Relaxed structures from a DFT study of P on Ti's site at the I2 stacking fault on (0001) in Ti (P63/mmc)

They can include metastable forms and reference structures, such as a clean host or a free molecule. Learned potentials proposed many of the starting structures, and made any amorphous part.

A guest at one site (PTi119), relaxed in r2SCAN:
120
Lattice="8.8077 -5.0851 0 0 10.1703 0 -1.468 -0.8475 23.2781" pbc="T T T"
Ti 5.891 -3.402 2.285
Ti 1.482 -0.856 2.304
Ti 7.318 -0.861 2.292
Ti 4.403 -0.823 2.294
Ti -0.001 1.712 2.304
Ti 2.915 1.683 2.285
Ti 5.893 1.682 2.292
Ti 1.489 4.224 2.294
Ti 7.324 4.229 2.305
Ti 4.403 4.262 2.292
Ti -0.001 6.803 2.285
Ti 2.913 6.768 2.292
Ti 4.398 -2.54 4.578
Ti 7.347 -2.547 4.626
Ti -0.001 0 4.614
Ti 2.928 -0.005 4.627
Ti 5.871 0 4.635
Ti 1.46 2.538 4.627
Ti 4.408 2.545 4.576
Ti 7.338 2.55 4.627
Ti -0.001 5.079 4.578
Ti 2.935 5.085 4.635
Ti 5.877 5.08 4.627
Ti 1.468 7.636 4.626
Ti 5.81 -3.356 6.905
Ti 4.372 -0.858 6.939
Ti 7.362 -0.87 6.938
Ti 2.996 1.73 6.906
Ti 5.878 1.726 6.939
Ti 1.443 4.215 6.939
Ti 4.434 4.227 6.939
Ti -0.002 6.71 6.905
Ti 2.928 6.811 6.938
Ti 1.392 -0.806 6.998
Ti -0.002 1.608 6.998
Ti 7.412 4.279 6.997
Ti 7.383 -2.625 9.25
Ti 2.838 0.002 9.25
Ti 1.42 2.457 9.25
Ti 1.418 7.706 9.25
Ti 4.409 -2.546 9.277
P 0 0 9.286
Ti 5.871 0 9.253
Ti 4.397 2.539 9.277
Ti 7.39 2.625 9.251
Ti -0.001 5.091 9.277
Ti 2.935 5.084 9.253
Ti 5.969 5.088 9.251
Ti 7.386 -4.263 11.53
Ti 1.426 0.823 11.532
Ti 0.001 8.528 11.53
Ti 3 -1.73 11.647
Ti 5.917 -1.7 11.596
Ti 4.377 0.815 11.594
Ti 7.326 0.887 11.595
Ti 2.895 3.383 11.594
Ti 5.812 3.356 11.647
Ti 0.001 3.463 11.647
Ti 4.431 5.9 11.595
Ti 1.487 5.974 11.596
Ti 5.899 -3.405 13.906
Ti 4.418 -0.856 13.948
Ti 1.463 -0.843 13.91
Ti 0.001 1.688 13.91
Ti 2.912 1.681 13.91
Ti 5.858 1.688 13.948
Ti 4.391 4.23 13.948
Ti 7.348 4.243 13.914
Ti 1.468 4.254 13.948
Ti 0.001 6.812 13.906
Ti 7.343 -0.831 13.951
Ti 2.952 6.775 13.951
Ti 7.343 -4.234 16.252
Ti 2.93 -1.685 16.282
Ti 5.867 -1.702 16.27
Ti 1.463 0.844 16.252
Ti 4.405 0.849 16.27
Ti 7.345 0.855 16.269
Ti 0.006 3.38 16.282
Ti 2.938 3.391 16.27
Ti 5.875 3.392 16.281
Ti 1.46 5.932 16.27
Ti 4.413 5.934 16.269
Ti 0.005 8.476 16.252
Ti 5.875 -3.391 18.587
Ti 1.467 -0.846 18.594
Ti 4.404 -0.848 18.595
Ti 7.341 -0.848 18.583
Ti 0.001 1.693 18.594
Ti 2.933 1.694 18.577
Ti 5.871 1.696 18.594
Ti 1.468 4.238 18.595
Ti 4.404 4.237 18.594
Ti 7.341 4.238 18.584
Ti 0.001 6.783 18.587
Ti 2.936 6.781 18.583
Ti 7.339 -4.249 20.917
Ti 2.935 -1.706 20.922
Ti 5.881 -1.69 20.919
Ti 7.34 0.837 20.916
Ti 1.477 0.853 20.914
Ti 4.394 0.853 20.919
Ti -0.009 3.395 20.922
Ti 2.936 3.379 20.919
Ti 5.881 3.396 20.924
Ti 1.477 5.938 20.919
Ti 4.395 5.938 20.916
Ti -0.01 8.481 20.917
Ti 5.873 -3.391 23.232
Ti 1.467 -0.849 23.235
Ti 4.404 -0.848 23.237
Ti -0.002 1.694 23.235
Ti 5.871 1.696 23.235
Ti 1.467 4.238 23.237
Ti 4.404 4.237 23.235
Ti 0 6.782 23.232
Ti 7.339 -0.846 23.255
Ti 2.935 1.694 23.253
Ti 7.34 4.238 23.257
Ti 2.937 6.779 23.255

A guest at one site (PTi119), relaxed in r2SCAN:
120
Lattice="8.8077 -5.0851 0 0 10.1703 0 -1.468 -0.8475 23.2781" pbc="T T T"
Ti 5.873 -3.391 2.318
Ti 7.345 -0.852 2.274
Ti 1.483 -0.838 2.309
Ti 4.389 -0.837 2.308
Ti 0.016 1.703 2.309
Ti 2.934 1.694 2.299
Ti 5.857 1.701 2.308
Ti 1.47 4.219 2.308
Ti 4.402 4.222 2.308
Ti 7.332 4.233 2.273
Ti 0 6.781 2.318
Ti 2.935 6.787 2.274
Ti 7.379 -2.55 4.608
Ti 4.391 -2.506 4.606
Ti -0.064 -0.037 4.584
Ti 5.934 -0.037 4.587
Ti 7.3 2.534 4.608
Ti 0.026 5.056 4.606
Ti 5.845 5.055 4.608
Ti 2.935 5.158 4.587
Ti 1.481 7.665 4.608
Ti 2.936 0.083 4.668
Ti 1.54 2.501 4.668
Ti 4.332 2.501 4.666
Ti 5.871 -3.39 6.912
Ti 7.372 -0.865 6.933
Ti 1.456 -0.776 6.915
Ti 4.415 -0.779 6.915
Ti 0.056 1.649 6.915
Ti 5.812 1.649 6.914
P 2.935 1.695 6.947
Ti 1.533 4.213 6.915
Ti 4.335 4.209 6.914
Ti 7.308 4.219 6.932
Ti 0 6.779 6.912
Ti 2.937 6.817 6.933
Ti 2.935 0.055 9.181
Ti 1.515 2.514 9.181
Ti 4.355 2.515 9.182
Ti 7.369 -2.581 9.253
Ti 4.423 -2.497 9.254
Ti -0.07 -0.04 9.287
Ti 5.941 -0.041 9.287
Ti 7.308 2.504 9.251
Ti 0.049 5.079 9.254
Ti 5.822 5.076 9.251
Ti 2.935 5.166 9.287
Ti 1.449 7.672 9.253
Ti 7.322 -4.248 11.62
Ti 2.937 -1.667 11.561
Ti 5.892 -1.704 11.624
Ti 1.469 0.848 11.557
Ti 4.404 0.848 11.553
Ti 7.359 0.837 11.621
Ti 0.025 3.377 11.561
Ti 2.937 3.389 11.553
Ti 5.85 3.377 11.563
Ti 1.47 5.955 11.624
Ti 4.404 5.955 11.621
Ti -0.018 8.465 11.62
Ti 7.36 -0.853 13.945
Ti 1.469 -0.844 13.928
Ti 4.4 -0.837 13.928
Ti 0.004 1.695 13.928
Ti 2.94 1.698 13.91
Ti 5.866 1.689 13.928
Ti 1.475 4.229 13.928
Ti 4.396 4.236 13.928
Ti 7.329 4.232 13.944
Ti 2.941 6.801 13.945
Ti 5.873 -3.394 13.963
Ti -0.003 6.783 13.963
Ti 7.345 -4.237 16.282
Ti 2.936 -1.693 16.273
Ti 5.87 -1.691 16.274
Ti 1.471 0.849 16.264
Ti 4.402 0.85 16.271
Ti 7.336 0.848 16.283
Ti 0.002 3.389 16.273
Ti 2.937 3.388 16.271
Ti 5.871 3.39 16.265
Ti 1.47 5.929 16.274
Ti 4.403 5.929 16.283
Ti 0.003 8.479 16.282
Ti 5.872 -3.382 18.599
Ti 7.334 -0.853 18.596
Ti 1.468 -0.838 18.595
Ti 4.41 -0.849 18.592
Ti 0.009 1.69 18.595
Ti 2.929 1.691 18.593
Ti 5.87 1.703 18.594
Ti 1.469 4.244 18.592
Ti 4.41 4.232 18.594
Ti 7.331 4.233 18.594
Ti 0.007 6.776 18.599
Ti 2.928 6.778 18.596
Ti 7.34 -4.237 20.92
Ti 2.935 -1.696 20.918
Ti 5.87 -1.694 20.936
Ti 1.468 0.848 20.933
Ti 4.403 0.849 20.918
Ti 7.339 0.848 20.922
Ti -0.001 3.39 20.918
Ti 2.937 3.389 20.918
Ti 5.873 3.391 20.934
Ti 1.468 5.931 20.936
Ti 4.404 5.932 20.922
Ti 0.001 8.475 20.92
Ti 2.951 -3.381 23.248
Ti 5.872 -3.408 23.249
Ti -1.452 -0.839 23.245
Ti 4.387 -0.839 23.244
Ti 5.871 1.677 23.248
Ti -1.453 4.246 23.248
Ti 1.467 4.219 23.244
Ti 4.388 4.246 23.248
Ti -0.016 6.789 23.249
Ti 1.468 -0.86 23.255
Ti -0.011 1.701 23.255
Ti 2.947 1.701 23.257

A guest at one site (PTi119), relaxed in r2SCAN:
120
Lattice="8.8077 -5.0851 0 0 10.1703 0 -1.468 -0.8475 23.2781" pbc="T T T"
Ti 5.871 0 0.002
Ti 2.936 5.084 0.002
Ti 5.814 -3.357 2.268
Ti 7.348 -0.895 2.302
Ti 1.396 -0.806 2.339
Ti 4.358 -0.832 2.304
Ti -0.001 1.612 2.339
Ti 2.994 1.729 2.267
Ti 5.909 1.726 2.304
Ti 1.458 4.19 2.304
Ti 4.45 4.254 2.304
Ti 7.41 4.278 2.338
Ti 0 6.713 2.268
Ti 2.899 6.811 2.302
Ti 7.35 -2.633 4.595
Ti 4.387 -2.535 4.593
P -0.001 -0.001 4.605
Ti 2.85 0.035 4.595
Ti 5.871 -0.001 4.593
Ti 1.456 2.451 4.595
Ti 4.42 2.552 4.593
Ti 7.413 2.598 4.595
Ti -0.002 5.067 4.593
Ti 2.934 5.085 4.593
Ti 5.957 5.121 4.595
Ti 1.395 7.682 4.595
Ti 5.807 -3.354 6.938
Ti 7.35 -0.895 6.904
Ti 1.395 -0.807 6.863
Ti 4.355 -0.836 6.903
Ti -0.001 1.612 6.863
Ti 3 1.732 6.937
Ti 5.905 1.728 6.903
Ti 1.453 4.19 6.903
Ti 4.449 4.25 6.903
Ti 7.409 4.277 6.864
Ti -0.001 6.706 6.938
Ti 2.9 6.813 6.904
Ti 7.351 -2.549 9.239
Ti 2.925 -0.008 9.239
Ti 5.87 -0.001 9.211
Ti 1.456 2.537 9.239
Ti 7.338 2.553 9.239
Ti 2.934 5.084 9.211
Ti 5.88 5.078 9.239
Ti 1.468 7.641 9.239
Ti 4.402 -2.543 9.261
Ti -0.001 -0.001 9.252
Ti 4.404 2.543 9.261
Ti -0.001 5.084 9.261
Ti 7.338 -4.235 11.597
Ti 2.93 -1.688 11.606
Ti 5.873 -1.69 11.592
Ti 1.469 0.848 11.597
Ti 4.41 0.845 11.592
Ti 7.336 0.846 11.592
Ti 0.003 3.381 11.606
Ti 2.937 3.396 11.592
Ti 5.88 3.395 11.607
Ti 1.473 5.931 11.592
Ti 4.401 5.93 11.592
Ti 0.001 8.472 11.597
Ti 5.871 -3.389 13.94
Ti 1.468 -0.846 13.946
Ti 4.407 -0.846 13.943
Ti 7.339 -0.846 13.94
Ti 0.001 1.695 13.946
Ti 2.938 1.696 13.936
Ti 5.872 1.693 13.943
Ti 1.471 4.24 13.943
Ti 4.403 4.239 13.943
Ti 7.342 4.239 13.943
Ti 0.001 6.779 13.94
Ti 2.937 6.779 13.94
Ti 7.34 -4.242 16.283
Ti 2.938 -1.7 16.283
Ti 5.878 -1.692 16.28
Ti 4.399 0.85 16.28
Ti 7.34 0.844 16.278
Ti 1.474 0.851 16.28
Ti -0.003 3.395 16.283
Ti 2.936 3.385 16.28
Ti 5.876 3.393 16.284
Ti 1.474 5.936 16.28
Ti 4.401 5.935 16.278
Ti -0.003 8.478 16.283
Ti 5.871 -3.388 18.596
Ti 1.47 -0.847 18.597
Ti 4.405 -0.847 18.6
Ti 7.34 -0.847 18.609
Ti 0.002 1.696 18.597
Ti 2.936 1.695 18.608
Ti 5.871 1.694 18.597
Ti 1.468 4.238 18.6
Ti 4.403 4.237 18.597
Ti 7.339 4.237 18.606
Ti 0.001 6.779 18.596
Ti 2.936 6.78 18.609
Ti 7.341 -4.226 20.936
Ti 2.938 -1.681 20.934
Ti 5.859 -1.7 20.934
Ti 1.456 0.841 20.928
Ti 4.415 0.839 20.934
Ti 7.34 0.863 20.926
Ti 0.013 3.385 20.934
Ti 2.934 3.405 20.934
Ti 5.862 3.384 20.938
Ti 1.457 5.924 20.934
Ti 4.417 5.925 20.926
Ti 0.011 8.47 20.936
Ti 7.34 -0.857 23.236
Ti 2.946 1.701 23.236
Ti 7.341 4.238 23.248
Ti 2.928 6.786 23.236
Ti 5.885 -3.4 23.26
Ti 1.454 -0.854 23.262
Ti -0.012 1.686 23.262
Ti 5.874 1.709 23.261
Ti 4.417 4.232 23.261
Ti -0.002 6.796 23.26

A guest at one site (PTi119), relaxed in r2SCAN:
120
Lattice="8.8077 -5.0851 0 0 10.1703 0 -1.468 -0.8475 23.2781" pbc="T T T"
Ti 2.936 0.084 0.017
Ti 1.541 2.501 0.017
Ti 4.332 2.501 0.014
Ti 5.871 -3.389 2.28
Ti 7.355 -0.854 2.28
Ti 1.481 -0.755 2.279
Ti 4.39 -0.757 2.279
Ti 0.087 1.66 2.279
P 2.936 1.695 2.277
Ti 5.781 1.66 2.278
Ti 1.539 4.18 2.279
Ti 4.328 4.176 2.278
Ti 7.326 4.229 2.279
Ti 0 6.779 2.28
Ti 2.937 6.797 2.28
Ti 2.935 0.082 4.533
Ti 1.538 2.501 4.533
Ti 4.333 2.502 4.535
Ti 7.385 -2.561 4.569
Ti 4.395 -2.494 4.572
Ti -0.059 -0.034 4.607
Ti 5.928 -0.034 4.607
Ti 7.292 2.524 4.569
Ti 0.038 5.053 4.572
Ti 5.831 5.053 4.569
Ti 2.935 5.151 4.607
Ti 1.475 7.676 4.569
Ti 5.871 -3.391 6.882
Ti 7.346 -0.853 6.916
Ti 1.48 -0.839 6.904
Ti 4.389 -0.838 6.905
Ti 0.013 1.701 6.904
Ti 2.934 1.694 6.91
Ti 5.858 1.701 6.904
Ti 1.469 4.22 6.905
Ti 4.402 4.223 6.904
Ti 7.33 4.232 6.916
Ti -0.001 6.78 6.882
Ti 2.934 6.788 6.916
Ti 4.406 -2.548 9.247
Ti 7.335 -2.546 9.247
Ti 2.937 -0.004 9.246
Ti 1.465 2.545 9.246
Ti 4.404 2.543 9.245
Ti 7.346 2.539 9.248
Ti -0.003 5.09 9.247
Ti 5.871 5.092 9.248
Ti 1.463 7.625 9.247
Ti 0.003 0.002 9.257
Ti 5.865 0.004 9.258
Ti 2.936 5.077 9.258
Ti 7.34 -4.236 11.605
Ti 2.937 -1.696 11.605
Ti 5.873 -1.696 11.6
Ti 1.467 0.847 11.606
Ti 4.406 0.848 11.612
Ti 7.34 0.848 11.607
Ti 0 3.391 11.605
Ti 2.937 3.391 11.612
Ti 5.874 3.391 11.6
Ti 1.468 5.934 11.6
Ti 4.405 5.933 11.607
Ti 0.001 8.475 11.605
Ti 4.411 -0.852 13.947
Ti 7.333 -0.851 13.949
Ti 1.467 4.246 13.947
Ti 7.335 4.235 13.947
Ti 2.93 6.776 13.949
Ti 5.873 -3.381 13.95
Ti 1.47 -0.84 13.95
Ti 0.007 1.693 13.95
Ti 2.93 1.692 13.952
Ti 5.874 1.705 13.95
Ti 4.413 4.234 13.95
Ti 0.008 6.777 13.95
Ti 7.34 -4.237 16.282
Ti 2.937 -1.696 16.282
Ti 5.873 -1.694 16.298
Ti 1.468 0.848 16.295
Ti 4.405 0.848 16.283
Ti 7.341 0.848 16.286
Ti -0.001 3.391 16.282
Ti 2.937 3.391 16.283
Ti 5.874 3.391 16.298
Ti 1.47 5.933 16.298
Ti 4.405 5.934 16.286
Ti 0 8.475 16.282
Ti 5.87 -3.406 18.61
Ti 1.468 -0.862 18.612
Ti 4.389 -0.839 18.602
Ti 7.353 -0.838 18.611
Ti -0.012 1.702 18.612
Ti 2.948 1.702 18.614
Ti 5.874 1.679 18.61
Ti 1.468 4.221 18.602
Ti 4.391 4.248 18.61
Ti 7.355 4.246 18.603
Ti -0.014 6.787 18.61
Ti 2.951 6.787 18.611
Ti 7.354 -4.231 20.944
Ti 2.923 -1.685 20.944
Ti 5.881 -1.701 20.917
Ti 1.467 0.847 20.926
Ti 4.392 0.853 20.944
Ti 0.002 3.374 20.944
Ti 2.935 3.377 20.944
Ti 5.861 3.384 20.918
Ti 1.468 5.943 20.917
Ti 0.013 8.484 20.944
Ti 7.341 0.849 20.966
Ti 4.405 5.933 20.966
Ti 4.464 -0.883 23.221
Ti 7.279 4.202 23.22
Ti 1.468 4.307 23.221
Ti 5.919 -3.404 23.258
Ti 2.925 -3.342 23.256
Ti 5.825 1.68 23.259
Ti -1.432 4.205 23.256
Ti 4.368 4.205 23.259
Ti 0.011 6.828 23.258

A guest at one site (PTi119), relaxed in r2SCAN:
120
Lattice="8.8077 -5.0851 0 0 10.1703 0 -1.468 -0.8475 23.2781" pbc="T T T"
Ti 1.396 -0.807 2.221
Ti -0.001 1.613 2.221
Ti 7.41 4.278 2.222
Ti 5.811 -3.355 2.292
Ti 7.351 -0.894 2.257
Ti 4.357 -0.835 2.255
Ti 2.996 1.73 2.294
Ti 5.907 1.728 2.255
Ti 1.456 4.191 2.255
Ti 4.45 4.251 2.255
Ti 0 6.71 2.292
Ti 2.901 6.813 2.257
Ti 5.87 0 4.546
Ti 2.935 5.083 4.546
Ti 7.35 -2.552 4.567
Ti 4.393 -2.537 4.595
Ti 0.001 0 4.584
Ti 2.922 -0.007 4.566
Ti 1.455 2.534 4.566
Ti 4.415 2.549 4.594
Ti 7.341 2.554 4.566
Ti 0 5.073 4.595
Ti 5.882 5.08 4.566
Ti 1.465 7.642 4.567
Ti 5.887 -3.399 6.918
Ti 1.481 -0.856 6.906
Ti 7.322 -0.855 6.91
Ti 4.405 -0.83 6.911
Ti -0.001 1.711 6.906
Ti 2.919 1.685 6.916
Ti 5.885 1.683 6.911
Ti 1.484 4.23 6.911
Ti 7.325 4.229 6.904
Ti 4.4 4.255 6.911
Ti -0.001 6.798 6.918
Ti 2.92 6.769 6.91
Ti 4.405 -2.544 9.248
Ti 4.399 2.54 9.248
Ti -0.001 5.087 9.248
Ti 7.339 -2.541 9.262
Ti -0.001 -0.001 9.25
Ti 2.938 -0.001 9.261
Ti 5.872 -0.001 9.259
Ti 1.468 2.544 9.261
Ti 7.337 2.541 9.261
Ti 2.935 5.085 9.259
Ti 5.869 5.083 9.261
Ti 1.469 7.627 9.262
Ti 7.343 -4.241 11.612
Ti 2.94 -1.699 11.612
Ti 5.872 -1.694 11.611
Ti 1.467 0.847 11.608
Ti 7.343 0.845 11.609
Ti 4.402 0.852 11.612
Ti -0.001 3.395 11.612
Ti 2.939 3.387 11.612
Ti 5.872 3.39 11.614
Ti 1.469 5.932 11.611
Ti 4.404 5.937 11.609
Ti -0.001 8.48 11.612
Ti 5.872 -3.388 13.952
Ti 1.47 -0.846 13.952
Ti 4.405 -0.847 13.956
Ti 7.34 -0.847 13.96
Ti 0.002 1.696 13.952
Ti 2.936 1.695 13.96
Ti 5.872 1.694 13.953
Ti 1.469 4.239 13.956
Ti 4.403 4.238 13.953
Ti 7.34 4.238 13.955
Ti 0.002 6.78 13.952
Ti 2.937 6.78 13.96
Ti 7.341 -4.227 16.299
Ti 2.939 -1.682 16.297
Ti 5.861 -1.699 16.298
Ti 1.458 0.842 16.29
Ti 4.415 0.84 16.297
Ti 7.341 0.861 16.289
Ti 0.013 3.386 16.297
Ti 2.935 3.403 16.297
Ti 5.863 3.385 16.3
Ti 1.459 5.925 16.298
Ti 4.416 5.927 16.289
Ti 0.01 8.47 16.299
Ti 5.884 -3.4 18.62
Ti 1.455 -0.854 18.621
Ti 7.341 -0.858 18.596
Ti 4.403 -0.847 18.641
Ti -0.012 1.687 18.621
Ti 2.946 1.701 18.596
Ti 5.874 1.709 18.621
Ti 1.468 4.237 18.641
Ti 4.417 4.232 18.621
Ti 7.341 4.239 18.605
Ti -0.002 6.796 18.62
Ti 2.928 6.786 18.596
Ti 2.889 -1.68 20.943
Ti 5.882 -1.743 20.941
Ti 7.34 0.78 20.906
Ti 1.528 0.882 20.905
Ti 4.442 0.881 20.943
Ti -0.01 3.342 20.943
Ti 2.984 3.407 20.943
Ti 1.431 5.965 20.941
Ti 4.345 5.966 20.906
Ti 7.34 -4.321 20.977
Ti 5.944 3.432 20.976
Ti -0.072 8.517 20.977
Ti 5.885 -3.481 23.235
Ti 7.338 -0.863 23.234
Ti 1.38 -0.813 23.236
Ti 4.405 -0.849 23.234
Ti -0.014 1.602 23.236
Ti 2.949 1.702 23.234
Ti 5.947 1.756 23.236
Ti 1.468 4.239 23.234
P 7.339 4.237 23.238
Ti 4.495 4.272 23.236
Ti -0.072 6.838 23.235
Ti 2.921 6.787 23.234
